Relaxed crystal structures

HgI2 (P42/nmc), relaxed in r2SCAN+rVV10:
{"group": "P4_2/nmc", "origin": 2, "cell": {"a": 8.845, "c": 12.345}, "sites": [["Hg", "8g", 0.25, 0.001, 0.1243], ["I", "4c", 0.75, 0.25, 0.0162], ["I", "4d", 0.25, 0.25, 0.4807], ["I", "8f", 0.5153, 0.4847, 0.25]]}

HgBr2 (R-3m), relaxed in r2SCAN+rVV10:
{"group": "R-3m", "cell": {"a": 4.037, "c": 18.772}, "sites": [["Hg", "3a", 0, 0, 0], ["Br", "6c", 0, 0, 0.2486]]}

HgCdBr4 (R-3m), relaxed in r2SCAN+rVV10:
{"group": "R-3m", "cell": {"a": 4.008, "c": 37.677}, "sites": [["Hg", "3a", 0, 0, 0], ["Cd", "3b", 0, 0, 0.5], ["Br", "6c", 0, 0, 0.1255], ["Br", "6c", 0, 0, 0.376]]}

HgBr2 (Fd-3m), relaxed in r2SCAN+rVV10:
{"group": "Fd-3m", "origin": 2, "cell": {"a": 11.299}, "sites": [["Hg", "16d", 0.5, 0.5, 0.5], ["Br", "32e", 0.2504, 0.2504, 0.2504]]}

HgBr2 (Pa-3), relaxed in r2SCAN+rVV10:
{"group": "Pa-3", "cell": {"a": 6.922}, "sites": [["Hg", "4a", 0, 0, 0], ["Br", "8c", 0.3471, 0.3471, 0.3471]]}

Hg3CdBr8 (R-3m), relaxed in r2SCAN+rVV10:
{"group": "R-3m", "cell": {"a": 7.991, "c": 19.429}, "sites": [["Cd", "3a", 0, 0, 0], ["Hg", "9d", 0.5, 0, 0.5], ["Br", "6c", 0, 0, 0.25], ["Br", "18h", 0.1647, 0.8353, 0.0822]]}

HgZnBr4 (R-3m), relaxed in r2SCAN+rVV10:
{"group": "R-3m", "cell": {"a": 3.861, "c": 37.823}, "sites": [["Hg", "3a", 0, 0, 0], ["Zn", "3b", 0, 0, 0.5], ["Br", "6c", 0, 0, 0.1289], ["Br", "6c", 0, 0, 0.378]]}

Hg3HfTe2Br6 (P-3m1), relaxed in r2SCAN+rVV10:
{"group": "P-3m1", "cell": {"a": 8.01, "c": 7.193}, "sites": [["Hg", "3e", 0.5, 0, 0], ["Hf", "1b", 0, 0, 0.5], ["Te", "2d", "1/3", "2/3", 0.194], ["Br", "6i", 0.1556, 0.8444, 0.7035]]}

Hg4ZnBr10 (R-3m), relaxed in r2SCAN+rVV10:
{"group": "R-3m", "cell": {"a": 3.962, "c": 94.392}, "sites": [["Zn", "3a", 0, 0, 0], ["Hg", "6c", 0, 0, 0.2004], ["Hg", "6c", 0, 0, 0.3987], ["Br", "6c", 0, 0, 0.0481], ["Br", "6c", 0, 0, 0.1502], ["Br", "6c", 0, 0, 0.2507], ["Br", "6c", 0, 0, 0.3481], ["Br", "6c", 0, 0, 0.4489]]}

Hg2CdZnBr8 (R3m), relaxed in r2SCAN+rVV10:
{"group": "R3m", "cell": {"a": 3.932, "c": 75.594}, "sites": [["Zn", "3a", 0, 0, 0], ["Cd", "3a", 0, 0, 0.2516], ["Hg", "3a", 0, 0, 0.5004], ["Hg", "3a", 0, 0, 0.7488], ["Br", "3a", 0, 0, 0.0603], ["Br", "3a", 0, 0, 0.1889], ["Br", "3a", 0, 0, 0.3148], ["Br", "3a", 0, 0, 0.4373], ["Br", "3a", 0, 0, 0.5639], ["Br", "3a", 0, 0, 0.6852], ["Br", "3a", 0, 0, 0.8119], ["Br", "3a", 0, 0, 0.9393]]}
